Relaxed surfaces of TeScGaO6 (P42nm)

Miller indices refer to the conventional cell with roughly a = 4.7 Å, c = 9.2 Å. A slab's termination, or an adsorbate's site, needn't be the most stable one. Unless it was free, the lattice is the bulk crystal's, which may come from another functional.

A (110) slab (8 Ga, 48 O, 8 Sc and 8 Te atoms), relaxed in r2SCAN:
72
Lattice="6.5861 0 0 0 9.1988 0 0 0 27.494" pbc="T T F"
O 0 0.129 7.416
O 0 3.195 7.42
O 0 6.036 7.416
Ga 0 1.591 8.448
Sc 0 7.779 8.474
Te 0 4.646 8.627
O 2.067 1.388 8.688
O 4.519 1.388 8.688
O 2.021 4.701 8.672
O 4.565 4.701 8.672
O 2.102 7.707 8.76
O 4.484 7.707 8.76
Sc 3.293 3.117 8.891
Ga 3.293 6.121 9.041
Te 3.293 9.174 9.035
O 0 3.11 9.887
O 0 6.002 10.031
O 0 0.006 10.129
O 3.293 0.01 10.879
O 3.293 3.088 10.888
O 3.293 6.046 10.915
Sc 0 3.053 11.947
Ga 0 6.094 11.948
Te 0 9.173 11.995
O 1.308 1.416 12.064
O 5.278 1.416 12.064
O 1.372 4.609 12.07
O 5.214 4.609 12.07
O 1.228 7.67 12.129
O 5.358 7.67 12.129
Ga 3.293 1.514 12.233
Te 3.293 4.563 12.167
Sc 3.293 7.639 12.343
O 3.293 3.08 13.379
O 3.293 0.076 13.54
O 3.293 5.944 13.487
O 0 0.076 13.954
O 0 5.944 14.007
O 0 3.08 14.115
Sc 0 7.639 15.151
Ga 0 1.514 15.261
Te 0 4.563 15.327
O 1.985 1.416 15.43
O 4.601 1.416 15.43
O 1.921 4.609 15.424
O 4.665 4.609 15.424
O 2.065 7.67 15.365
O 4.521 7.67 15.365
Sc 3.293 3.053 15.547
Ga 3.293 6.094 15.546
Te 3.293 9.173 15.499
O 0 0.01 16.615
O 0 3.088 16.606
O 0 6.046 16.579
O 3.293 0.006 17.365
O 3.293 6.002 17.463
O 3.293 3.11 17.607
Ga 0 6.121 18.453
Te 0 9.174 18.459
Sc 0 3.117 18.603
O 1.191 7.707 18.734
O 5.395 7.707 18.734
O 1.226 1.388 18.806
O 5.36 1.388 18.806
O 1.272 4.701 18.822
O 5.314 4.701 18.822
Te 3.293 4.646 18.867
Ga 3.293 1.591 19.046
Sc 3.293 7.779 19.02
O 3.293 0.129 20.078
O 3.293 3.195 20.074
O 3.293 6.036 20.078

A (100) slab (6 Ga, 36 O, 6 Sc and 6 Te atoms), relaxed in r2SCAN:
54
Lattice="4.6571 0 0 0 9.1988 0 0 0 28.4624" pbc="T T F"
O 0.656 1.377 7.363
O 0.545 4.766 7.363
O 0.893 7.807 7.492
Sc 0.06 3.182 8.277
Ga 0.238 6.212 8.369
Te 0.13 0.006 8.486
O 3.618 1.366 9.224
O 3.737 7.699 9.153
O 3.581 4.635 9.305
O 1.408 3.081 9.847
O 1.371 0.041 9.885
O 1.396 6.06 9.888
Ga 2.366 1.517 10.743
Te 2.331 4.566 10.704
Sc 2.427 7.647 10.79
O 3.197 3.069 11.582
O 3.287 5.98 11.648
O 3.362 0.044 11.685
O 0.994 4.623 12.104
O 0.97 1.406 12.177
O 0.912 7.685 12.218
Sc 0.026 3.061 13.051
Ga 0.037 6.096 13.06
Te 0.044 9.177 13.081
O 3.816 7.683 13.92
O 3.77 1.401 13.986
O 3.729 4.627 14.009
O 1.401 0.028 14.454
O 1.487 3.084 14.542
O 1.441 6.001 14.476
Ga 2.365 1.497 15.403
Te 2.373 4.578 15.381
Sc 2.354 7.66 15.411
O 3.241 3.085 16.244
O 3.299 6.005 16.285
O 3.322 0.023 16.359
O 0.958 1.381 16.815
O 1.033 4.643 16.777
O 0.868 7.668 16.881
Sc 0.099 3.047 17.672
Ga 0.038 6.116 17.72
Te 0.003 9.166 17.759
O 3.725 1.461 18.574
O 3.7 4.641 18.577
O 3.737 7.681 18.615
O 1.253 0.036 19.158
O 1.29 5.965 19.238
O 1.409 3.1 19.309
Te 2.459 4.605 19.976
Ga 2.566 1.613 20.093
Sc 2.388 7.782 20.185
O 3.221 3.208 20.97
O 2.874 0.167 21.099
O 2.984 5.976 21.099

A (101) slab (6 Ga, 36 O, 6 Sc and 6 Te atoms), relaxed in r2SCAN with the first 18 atoms held:
54
Lattice="4.6571 0 0 0 10.3105 0 0 0 26.116" pbc="T T F"
O 1.466 0.001 11.605
O 0.862 5.157 11.605
Ga 0 3.354 11.659
Ga 2.329 8.509 11.659
O 3.697 1.611 11.852
O 3.288 6.767 11.852
O 1.411 2.63 12.874
O 0.917 7.786 12.874
Te 2.329 0.945 13.049
Te 0 6.1 13.049
O 3.795 4.378 13.144
O 3.191 9.533 13.144
O 0.96 0.375 14.295
O 1.369 5.53 14.295
Sc 2.329 3.698 14.443
Sc 0 8.854 14.443
O 3.246 1.802 14.511
O 3.74 6.957 14.511
O 1.647 1.968 7.408
O 0.681 7.123 7.408
O 3.593 3.933 7.537
O 3.392 9.088 7.537
Ga 2.433 0.29 7.894
Ga 4.553 5.445 7.894
O 1.384 4.734 8.736
O 0.945 9.889 8.736
Te 2.389 3.079 8.785
Te 4.597 8.234 8.785
O 3.375 1.438 9.05
O 3.61 6.593 9.05
O 1.06 2.48 10.129
O 1.269 7.635 10.129
Sc 0.059 0.664 10.32
O 3.309 3.962 10.276
Sc 2.27 5.82 10.32
O 3.677 9.117 10.276
Ga 4.623 1.247 15.788
O 0.876 3.031 15.798
Ga 2.363 6.402 15.788
O 1.453 8.186 15.798
O 3.356 4.677 15.977
O 3.63 9.832 15.977
O 1.27 0.479 17.052
O 1.059 5.634 17.052
O 3.665 2.299 17.217
O 3.32 7.454 17.217
Te 0.001 3.985 17.251
Te 2.327 9.14 17.251
Sc 2.28 1.601 18.384
Sc 0.048 6.756 18.384
O 1.139 3.17 18.523
O 1.189 8.325 18.523
O 3.836 4.929 18.658
O 3.149 10.085 18.658

A (201) slab (10 Ga, 60 O, 10 Sc and 10 Te atoms), relaxed in r2SCAN with the first 37 atoms held:
90
Lattice="4.6571 0 0 0 18.9778 0 0 0 27.4994" pbc="T T F"
O 0.917 9.377 11.499
Sc 2.329 15.793 11.667
O 3.697 3.129 11.854
O 1.466 1.504 11.965
Te 0 7.771 12.039
O 3.246 13.957 12.149
O 0.96 12.518 12.25
Ga 2.329 18.735 12.412
O 3.795 6.111 12.508
O 1.411 4.347 12.628
Sc 0 10.763 12.796
O 3.288 17.077 12.982
O 0.862 15.452 13.093
Te 2.329 2.741 13.167
O 3.74 8.927 13.277
O 1.369 7.488 13.379
Ga 0 13.705 13.541
O 3.191 1.081 13.637
O 0.917 18.295 13.757
Sc 2.329 5.733 13.925
O 3.697 12.047 14.111
O 1.466 10.422 14.222
Te 0 16.689 14.296
O 3.246 3.897 14.406
O 0.96 2.457 14.507
Ga 2.329 8.675 14.669
O 3.795 15.029 14.765
O 1.411 13.265 14.885
Sc 0 0.703 15.053
O 3.288 7.017 15.24
O 0.862 5.391 15.351
Te 2.329 11.658 15.425
O 3.74 17.845 15.535
O 1.369 16.405 15.636
Ga 0 3.644 15.798
O 3.191 9.998 15.894
O 0.917 8.235 16.014
O 1.728 2.563 7.456
O 1.702 5.42 7.924
Ga 2.459 0.975 8.3
O 3.423 18.41 8.252
O 0.708 16.441 8.548
Te 2.276 3.882 8.745
O 1.835 8.753 8.78
O 3.401 2.365 9.179
O 0.952 0.491 9.255
Sc 2.28 7.018 9.336
O 3.56 13.389 9.44
Ga 4.577 14.889 9.412
O 1.426 11.656 9.649
Te 4.637 17.819 9.647
O 3.417 5.044 9.768
O 1.02 3.569 10.079
Ga 2.1 9.93 10.112
O 3.632 16.299 10.258
O 1.376 14.442 10.438
Sc 4.65 1.798 10.658
O 3.398 8.125 10.685
O 0.927 6.521 10.82
Te 2.343 12.783 10.826
O 3.673 0.016 10.919
O 1.286 17.552 11.097
Ga 0.002 4.83 11.297
O 3.234 11.122 11.283
Sc 2.292 14.624 16.116
O 3.65 1.952 16.36
O 1.455 0.341 16.535
Te 4.654 6.66 16.578
O 3.28 12.879 16.617
O 1.056 11.393 16.812
O 3.691 4.941 16.927
Ga 2.329 17.609 16.859
O 1.297 3.148 17.201
Sc 4.526 9.621 17.413
O 3.313 15.943 17.426
O 0.983 14.263 17.723
Te 2.342 1.596 17.755
O 3.786 7.757 17.818
O 1.163 6.07 17.963
Ga 4.509 12.528 18.04
O 3.3 18.856 18.122
Sc 2.333 4.585 18.25
O 1.058 17.025 18.284
O 4.121 10.937 18.744
Te 4.552 15.465 18.73
O 3.158 2.791 18.932
O 1.182 1.023 19.154
O 3.816 13.879 19.349
Sc 0.088 18.445 19.356
O 4.144 16.58 20.165
